Relaxed crystal structures

Cu2ScO4 (P42/mmc), relaxed in r2SCAN:
{"group": "P4_2/mmc", "cell": {"a": 5.378, "c": 5.238}, "sites": [["Sc", "2c", 0, 0.5, 0], ["Cu", "4k", 0.261, 0.5, 0.5], ["O", "8n", 0.2565, 0.2565, 0.25]]}
